Relaxed structures: LaOCl on ZrNI

In the stack, the two sheets are strained by up to about 3% to share a cell.

The stack (Cl24I30La24N30O24Zr30), relaxed in r2SCAN+rVV10:
162
Lattice="11.23 0 0 -5.615 16.5327 0 0 0 29.8825" pbc="T T F"
I 0 2.207 7.031
I 3.743 2.207 7.031
I 7.486 2.207 7.031
I -1.872 5.513 7.031
I 1.871 5.513 7.03
I 5.615 5.513 7.031
I 0 8.819 7.03
I 3.744 8.819 7.03
I 7.487 8.819 7.031
I -1.872 12.126 7.032
I 1.872 12.126 7.03
I 5.616 12.126 7.031
I -3.744 15.433 7.031
I -0.001 15.433 7.031
I 3.743 15.433 7.031
Zr 0 0.003 9.221
Zr 3.741 0.003 9.222
Zr 7.485 0.003 9.219
Zr 1.871 3.308 9.221
Zr 5.612 3.31 9.22
Zr 9.358 3.31 9.22
Zr 0 6.615 9.219
Zr 3.742 6.615 9.22
Zr 7.486 6.617 9.219
Zr -1.87 9.921 9.22
Zr 1.873 9.92 9.218
Zr 5.617 9.921 9.22
Zr -3.743 13.229 9.221
Zr -0.001 13.229 9.22
Zr 3.744 13.229 9.219
N 1.871 1.111 9.618
N 5.612 1.112 9.616
N 9.359 1.111 9.616
N 0.002 4.417 9.616
N 3.741 4.417 9.616
N 7.486 4.418 9.616
N -1.871 7.724 9.617
N 1.872 7.722 9.615
N 5.614 7.724 9.616
N -3.742 11.031 9.618
N 0.001 11.03 9.615
N 3.745 11.029 9.615
N -1.874 14.339 9.617
N 1.871 14.338 9.614
N 5.616 14.339 9.617
N 1.871 3.294 11.343
N 5.611 3.3 11.339
N 9.361 3.301 11.338
N 0 6.603 11.34
N 3.743 6.602 11.34
N 7.486 6.607 11.339
N -1.872 9.911 11.342
N 1.872 9.907 11.336
N 5.617 9.91 11.341
N -3.743 13.217 11.344
N -0.005 13.217 11.338
N 3.747 13.217 11.336
N -5.611 16.524 11.342
N -1.875 16.523 11.343
N 1.87 16.527 11.335
Zr 1.87 1.1 11.739
Zr 5.614 1.101 11.735
Zr 9.357 1.101 11.734
Zr 0 4.406 11.736
Zr 3.744 4.406 11.737
Zr 7.487 4.407 11.734
Zr -1.871 7.712 11.737
Zr 1.872 7.711 11.736
Zr 5.614 7.712 11.736
Zr 0.002 11.018 11.734
Zr 3.743 11.018 11.733
Zr 7.487 11.018 11.737
Zr -1.871 14.326 11.737
Zr 1.871 14.327 11.732
Zr 5.613 14.326 11.736
I -0.005 2.201 13.936
I 3.746 2.199 13.941
I 7.488 2.212 13.903
I -1.874 5.515 13.924
I 1.872 5.5 13.932
I 5.617 5.512 13.927
I 0.006 8.81 13.925
I 3.738 8.807 13.92
I 7.486 8.822 13.937
I -1.866 12.123 13.941
I 1.874 12.114 13.898
I 5.608 12.121 13.935
I 0.01 15.429 13.917
I 3.734 15.429 13.907
I -3.744 15.427 13.951
Cl 1.717 1.547 17.448
Cl 4.517 4.3 17.449
Cl 1.714 7.069 17.449
Cl 7.329 7.051 17.446
Cl -3.898 12.571 17.45
Cl 7.327 1.535 17.474
Cl -1.089 4.296 17.453
Cl -1.099 9.819 17.452
Cl 4.528 9.823 17.457
Cl 1.713 12.58 17.479
Cl -1.104 15.324 17.463
Cl 4.534 15.324 17.473
La 4.518 1.548 18.9
La 10.138 1.547 18.902
La 1.713 4.302 18.898
La 7.328 4.304 18.901
La -1.094 7.059 18.899
La 4.521 7.058 18.9
La 1.713 9.814 18.902
La 7.328 9.815 18.898
La -1.097 12.57 18.9
La 4.524 12.57 18.902
La -3.901 15.325 18.898
La 1.712 15.325 18.905
O 0.311 0.171 20.182
O 3.117 0.171 20.182
O 5.923 0.17 20.183
O 8.733 0.17 20.183
O 0.31 2.926 20.181
O 3.116 2.926 20.181
O 5.924 2.926 20.182
O 8.732 2.927 20.182
O 0.31 5.682 20.179
O 3.117 5.681 20.18
O 5.924 5.681 20.181
O 8.732 5.682 20.179
O -2.498 8.436 20.179
O 0.31 8.437 20.181
O 3.117 8.436 20.18
O 5.925 8.435 20.179
O -2.499 11.191 20.181
O 0.309 11.191 20.182
O 3.118 11.191 20.182
O 5.926 11.191 20.182
O -2.499 13.947 20.182
O 0.308 13.948 20.183
O 3.118 13.948 20.184
O 5.926 13.947 20.183
La 1.714 1.547 21.463
La 7.328 1.548 21.462
La -1.093 4.304 21.461
La 4.52 4.303 21.463
La 1.714 7.059 21.462
La 7.329 7.06 21.461
La -1.094 9.815 21.462
La 4.522 9.814 21.462
La -3.901 12.57 21.463
La 1.713 12.57 21.462
La -1.095 15.325 21.463
La 4.522 15.325 21.463
Cl 4.523 1.548 22.915
Cl 10.138 1.549 22.915
Cl 1.715 4.304 22.915
Cl 7.33 4.304 22.915
Cl -1.092 7.059 22.915
Cl 4.523 7.059 22.915
Cl 1.715 9.814 22.915
Cl 7.33 9.814 22.915
Cl -1.092 12.57 22.915
Cl 4.523 12.57 22.915
Cl -3.9 15.326 22.916
Cl 1.715 15.325 22.915
